Relaxed crystal structures

ScAlN2 (P3m1), relaxed in r2SCAN:
{"group": "P3m1", "cell": {"a": 3.159, "c": 5.221}, "sites": [["N", "1a", 0, 0, 0], ["Al", "1b", "1/3", "2/3", 0.1479], ["N", "1b", "1/3", "2/3", 0.4956], ["Sc", "1c", "2/3", "1/3", 0.678]]}

Al32SbN31 (P-43m), relaxed in r2SCAN:
{"group": "P-43m", "cell": {"a": 8.85}, "sites": [["Sb", "1a", 0, 0, 0], ["N", "1b", 0.5, 0.5, 0.5], ["N", "3c", 0, 0.5, 0.5], ["N", "3d", 0.5, 0, 0], ["N", "12i", 0.2602, 0.2602, 0.0008], ["N", "12i", 0.2515, 0.2515, 0.5004], ["Al", "4e", 0.1536, 0.1536, 0.1536], ["Al", "12i", 0.3805, 0.3805, 0.1264], ["Al", "12i", 0.1253, 0.1253, 0.6242], ["Al", "4e", 0.6245, 0.6245, 0.6245]]}

Al20AsN19 (Pm), relaxed in r2SCAN:
{"group": "Pm", "cell": {"a": 12.012, "b": 3.148, "c": 11.511, "beta": 93.45}, "sites": [["As", "1a", -0.0008, 0, 0.9947], ["N", "1b", 0.215, 0.5, 0.8944], ["N", "1a", 0.4061, 0, 0.7963], ["N", "1b", 0.5967, 0.5, 0.6942], ["N", "1a", 0.7998, 0, 0.5947], ["N", "1b", 0.0002, 0.5, 0.5013], ["N", "1a", 0.2008, 0, 0.4012], ["N", "1b", 0.4002, 0.5, 0.3038], ["N", "1a", 0.5936, 0, 0.2031], ["N", "1b", 0.785, 0.5, 0.1071], ["N", "1a", 0.2427, 0, 0.1383], ["N", "1b", 0.4368, 0.5, 0.0325], ["N", "1a", 0.6343, 0, 0.9314], ["N", "1b", 0.8201, 0.5, 0.8171], ["N", "1a", 0.0337, 0, 0.7259], ["N", "1b", 0.2342, 0.5, 0.6327], ["N", "1a", 0.432, 0, 0.5318], ["N", "1b", 0.6324, 0.5, 0.4333], ["N", "1a", 0.8319, 0, 0.334], ["N", "1b", 0.0349, 0.5, 0.2491], ["Al", "1a", 0.9059, 0, 0.8166], ["Al", "1b", 0.1249, 0.5, 0.7475], ["Al", "1a", 0.3241, 0, 0.6467], ["Al", "1b", 0.52, 0.5, 0.545], ["Al", "1a", 0.7216, 0, 0.4454], ["Al", "1b", 0.9225, 0.5, 0.3555], ["Al", "1a", 0.1253, 0, 0.2491], ["Al", "1b", 0.3307, 0.5, 0.1516], ["Al", "1a", 0.526, 0, 0.047], ["Al", "1b", 0.7246, 0.5, 0.9455], ["Al", "1a", 0.1864, 0, 0.9797], ["Al", "1b", 0.3681, 0.5, 0.8761], ["Al", "1a", 0.5606, 0, 0.7773], ["Al", "1b", 0.7493, 0.5, 0.6689], ["Al", "1a", 0.9585, 0, 0.5773], ["Al", "1b", 0.1577, 0.5, 0.4807], ["Al", "1a", 0.356, 0, 0.3818], ["Al", "1b", 0.5542, 0.5, 0.283], ["Al", "1a", 0.7476, 0, 0.1854], ["Al", "1b", 0.9407, 0.5, 0.1139]]}

CeAl31N32 (P-43m), relaxed in r2SCAN:
{"group": "P-43m", "cell": {"a": 8.811}, "sites": [["Ce", "1a", 0, 0, 0], ["Al", "1b", 0.5, 0.5, 0.5], ["Al", "3c", 0, 0.5, 0.5], ["Al", "3d", 0.5, 0, 0], ["Al", "12i", 0.2512, 0.2512, 0.5003], ["Al", "12i", 0.2565, 0.2565, 0.002], ["N", "4e", 0.1461, 0.1461, 0.1461], ["N", "4e", 0.6246, 0.6246, 0.6246], ["N", "12i", 0.1253, 0.1253, 0.625], ["N", "12i", 0.3789, 0.3789, 0.1265]]}

CoAl32N31 (P-43m), relaxed in r2SCAN:
{"group": "P-43m", "cell": {"a": 8.797}, "sites": [["Co", "1a", 0, 0, 0], ["N", "1b", 0.5, 0.5, 0.5], ["N", "3c", 0, 0.5, 0.5], ["N", "3d", 0.5, 0, 0], ["N", "12i", 0.256, 0.256, -0.0002], ["N", "12i", 0.2507, 0.2507, 0.5003], ["Al", "4e", 0.1417, 0.1417, 0.1417], ["Al", "12i", 0.3782, 0.3782, 0.1262], ["Al", "12i", 0.1248, 0.1248, 0.6249], ["Al", "4e", 0.6248, 0.6248, 0.6248]]}

Al18AsN17 (Fmm2), relaxed in r2SCAN:
{"group": "Fmm2", "cell": {"a": 18.821, "b": 18.87, "c": 8.863}, "sites": [["As", "8d", 0.0858, 0, 0.874], ["Al", "4a", 0, 0, 0.0526], ["Al", "4a", 0, 0, 0.4994], ["Al", "8d", 0.1818, 0, 0.0236], ["Al", "8d", 0.1635, 0, 0.5016], ["Al", "8c", 0, 0.1659, -0.0004], ["Al", "8c", 0, 0.1713, 0.4898], ["Al", "16e", 0.1658, 0.1664, 0.0008], ["Al", "16e", 0.1694, 0.1692, 0.4963], ["Al", "16e", 0.0858, 0.0849, 0.2572], ["Al", "16e", 0.0827, 0.098, 0.728], ["Al", "16e", 0.2526, 0.0848, 0.2562], ["Al", "16e", 0.0837, 0.2478, 0.2475], ["Al", "8b", 0.25, 0.25, 0.2486], ["N", "8d", 0.0825, 0, 0.3758], ["N", "8d", 0.2554, 0, 0.8777], ["N", "16e", 0.0827, 0.1713, 0.8738], ["N", "16e", 0.0856, 0.1682, 0.3753], ["N", "16e", 0.2474, 0.1682, 0.8752], ["N", "8c", 0, 0.0888, 0.1439], ["N", "8c", 0, 0.0894, 0.6081], ["N", "8c", 0, 0.2489, 0.1235], ["N", "16e", 0.1699, 0.0857, 0.1345], ["N", "16e", 0.1683, 0.0865, 0.6179], ["N", "16e", 0.1669, 0.2494, 0.1243]]}

BiAl40N39 (Cm), relaxed in r2SCAN:
{"group": "Cm", "cell": {"a": 11.438, "b": 15.703, "c": 10.874, "beta": 118.38}, "sites": [["Bi", "2a", -0.0117, 0, -0.0053], ["N", "4b", 0.0012, 0.2089, -0.0011], ["N", "4b", -0.0018, 0.4008, 0.0001], ["N", "4b", 0.0012, 0.1032, 0.2636], ["N", "4b", 0.0032, 0.2989, 0.2511], ["N", "2a", 0.4955, 0, 0.2479], ["N", "2a", 0.001, 0, 0.5037], ["N", "4b", -0.0016, 0.2032, 0.499], ["N", "4b", -0.0016, 0.3992, 0.4961], ["N", "4b", 0, 0.1053, 0.7409], ["N", "4b", -0.0036, 0.2999, 0.7499], ["N", "2a", 0.5069, 0, 0.753], ["N", "2a", 0.7361, 0, 0.0432], ["N", "4b", 0.7526, 0.1975, 0.0422], ["N", "4b", 0.7597, 0.3942, 0.0429], ["N", "4b", 0.7487, 0.0997, 0.2927], ["N", "4b", 0.7507, 0.3001, 0.2906], ["N", "2a", 0.2585, 0, 0.3048], ["N", "2a", 0.7491, 0, 0.5427], ["N", "4b", 0.7493, 0.2003, 0.5404], ["N", "4b", 0.752, 0.3996, 0.545], ["N", "4b", 0.7348, 0.1051, 0.7796], ["N", "4b", 0.748, 0.2991, 0.7904], ["N", "2a", 0.2519, 0, 0.7935], ["Al", "2a", 0.746, 0, 0.8727], ["Al", "4b", 0.8101, 0.1991, 0.9035], ["Al", "4b", 0.8116, 0.3983, 0.9035], ["Al", "4b", 0.8097, 0.0982, 0.1568], ["Al", "4b", 0.8152, 0.2969, 0.1577], ["Al", "2a", 0.3004, 0, 0.1503], ["Al", "2a", 0.809, 0, 0.4062], ["Al", "4b", 0.8077, 0.2001, 0.4036], ["Al", "4b", 0.8115, 0.3981, 0.4066], ["Al", "4b", 0.8079, 0.1006, 0.6545], ["Al", "4b", 0.8078, 0.2984, 0.6552], ["Al", "2a", 0.3104, 0, 0.6561], ["Al", "2a", 0.0746, 0, 0.2439], ["Al", "4b", 0.0606, 0.199, 0.1961], ["Al", "4b", 0.0572, 0.4004, 0.1963], ["Al", "4b", 0.0598, 0.1026, 0.4556], ["Al", "4b", 0.0603, 0.3003, 0.4446], ["Al", "2a", 0.5566, 0, 0.4439], ["Al", "2a", 0.0599, 0, 0.6999], ["Al", "4b", 0.0583, 0.2039, 0.6911], ["Al", "4b", 0.05, 0.3958, 0.687], ["Al", "4b", 0.0752, 0.1235, 0.9356], ["Al", "4b", 0.0614, 0.3059, 0.947], ["Al", "2a", 0.5516, 0, 0.9498]]}

Al18AsN17 (Fmm2), relaxed in r2SCANh:
{"group": "Fmm2", "cell": {"a": 18.781, "b": 18.832, "c": 8.844}, "sites": [["As", "8d", 0.0858, 0, 0.874], ["Al", "4a", 0, 0, 0.0528], ["Al", "4a", 0, 0, 0.4995], ["Al", "8d", 0.1818, 0, 0.0237], ["Al", "8d", 0.1635, 0, 0.5017], ["Al", "8c", 0, 0.1659, -0.0004], ["Al", "8c", 0, 0.1713, 0.4898], ["Al", "16e", 0.1658, 0.1664, 0.0009], ["Al", "16e", 0.1694, 0.1692, 0.4964], ["Al", "16e", 0.0859, 0.0849, 0.2572], ["Al", "16e", 0.0827, 0.0981, 0.728], ["Al", "16e", 0.2527, 0.0847, 0.2563], ["Al", "16e", 0.0837, 0.2478, 0.2476], ["Al", "8b", 0.25, 0.25, 0.2486], ["N", "8d", 0.0825, 0, 0.3758], ["N", "8d", 0.2554, 0, 0.8778], ["N", "16e", 0.0827, 0.1713, 0.8738], ["N", "16e", 0.0856, 0.1683, 0.3753], ["N", "16e", 0.2474, 0.1682, 0.8752], ["N", "8c", 0, 0.0888, 0.144], ["N", "8c", 0, 0.0895, 0.6081], ["N", "8c", 0, 0.2489, 0.1235], ["N", "16e", 0.1699, 0.0857, 0.1346], ["N", "16e", 0.1682, 0.0865, 0.6179], ["N", "16e", 0.1669, 0.2494, 0.1243]]}

Al18AsN17 (Pmc21), relaxed in r2SCAN:
{"group": "Pmc2_1", "cell": {"a": 9.502, "b": 16.373, "c": 5.035}, "sites": [["As", "2a", 0, 0.0596, 0.9818], ["N", "2a", 0, 0.3909, 0.0002], ["N", "2a", 0, 0.7208, 0.0006], ["N", "4c", 0.3419, 0.0554, 0.9965], ["N", "4c", 0.3348, 0.3932, -0.0004], ["N", "4c", 0.3377, 0.7168, -0.0008], ["N", "4c", 0.1736, 0.2321, 0.9979], ["N", "4c", 0.1664, 0.5555, 0.0002], ["N", "4c", 0.1866, 0.8768, 0.9905], ["N", "2b", 0.5, 0.2247, 0.0009], ["N", "2b", 0.5, 0.5547, -0.0009], ["N", "2b", 0.5, 0.8865, -0.0016], ["Al", "2a", 0, 0.0819, 0.515], ["Al", "2a", 0, 0.3903, 0.619], ["Al", "2a", 0, 0.7199, 0.618], ["Al", "4c", 0.3362, 0.0566, 0.6174], ["Al", "4c", 0.3347, 0.3921, 0.6195], ["Al", "4c", 0.3379, 0.7157, 0.6203], ["Al", "4c", 0.173, 0.23, 0.6202], ["Al", "4c", 0.1663, 0.5548, 0.6191], ["Al", "4c", 0.1988, 0.8756, 0.6209], ["Al", "2b", 0.5, 0.2247, 0.6172], ["Al", "2b", 0.5, 0.5536, 0.6204], ["Al", "2b", 0.5, 0.8875, 0.6192]]}

Al18AsN17 (I-42d), relaxed in r2SCAN:
{"group": "I-42d", "cell": {"a": 13.308, "c": 8.889}, "sites": [["As", "4a", 0, 0, 0], ["N", "4b", 0, 0, 0.5], ["N", "16e", 0.1718, 0.1714, 0.0003], ["N", "16e", 0.165, 0.1664, 0.4996], ["N", "16e", 0.1676, 0.0011, 0.2581], ["N", "16e", 0.1729, -0.0001, 0.7418], ["Al", "16e", 0.096, 0.0987, 0.1456], ["Al", "16e", 0.0833, 0.0819, 0.6233], ["Al", "16e", 0.0829, 0.2541, 0.3798], ["Al", "8d", 0.2562, 0.25, 0.125], ["Al", "8d", 0.9169, 0.25, 0.125], ["Al", "8d", 0.5845, 0.25, 0.125]]}
